Relaxed crystal structures

TaNbC2 (P63/mmc), relaxed in PBEsol:
{"group": "P6_3/mmc", "cell": {"a": 3.113, "c": 10.436}, "sites": [["Ta", "2a", 0, 0, 0], ["Nb", "2d", "1/3", "2/3", 0.75], ["C", "4f", "1/3", "2/3", 0.1209]]}

TiTaWC3 (Cmcm), relaxed in r2SCAN:
{"group": "Cmcm", "cell": {"a": 9.145, "b": 5.292, "c": 10.355}, "sites": [["Ta", "4a", 0, 0, 0], ["Ti", "8e", 0.3345, 0, 0], ["Ta", "4c", 0, 0.6664, 0.25], ["W", "8g", 0.3326, 0.6682, 0.25], ["C", "8f", 0, 0.3329, 0.1231], ["C", "16h", 0.3306, 0.3345, 0.122]]}

HfTaMoC3 (Cmcm), relaxed in r2SCAN:
{"group": "Cmcm", "cell": {"a": 9.39, "b": 5.42, "c": 10.523}, "sites": [["Ta", "4a", 0, 0, 0], ["Hf", "8e", 0.3338, 0, 0], ["Ta", "4c", 0, 0.6644, 0.25], ["Mo", "8g", 0.332, 0.6677, 0.25], ["C", "8f", 0, 0.3263, 0.1272], ["C", "16h", 0.3356, 0.3372, 0.1262]]}

Ta2NbVC4 (Pmmn), relaxed in r2SCAN:
{"group": "Pmmn", "origin": 2, "cell": {"a": 3.095, "b": 10.285, "c": 5.356}, "sites": [["Ta", "4e", 0.25, -0.0014, 0.7468], ["V", "2a", 0.25, 0.25, 0.4172], ["Nb", "2b", 0.25, 0.75, 0.083], ["C", "4e", 0.25, 0.1226, 0.0892], ["C", "4e", 0.25, 0.6254, 0.4218]]}

TiTaMoC3 (Cmcm), relaxed in r2SCAN:
{"group": "Cmcm", "cell": {"a": 9.15, "b": 5.297, "c": 10.339}, "sites": [["Ta", "4a", 0, 0, 0], ["Ti", "8e", 0.3341, 0, 0], ["Ta", "4c", 0, 0.666, 0.25], ["Mo", "8g", 0.3328, 0.6679, 0.25], ["C", "8f", 0, 0.3338, 0.1232], ["C", "16h", 0.3312, 0.3336, 0.1219]]}

TaC (P63/mmc), relaxed in r2SCAN:
{"group": "P6_3/mmc", "cell": {"a": 3.134, "c": 15.655}, "sites": [["Ta", "2b", 0, 0, 0.25], ["Ta", "4f", "1/3", "2/3", 0.0835], ["C", "2a", 0, 0, 0], ["C", "4f", "1/3", "2/3", 0.6641]]}
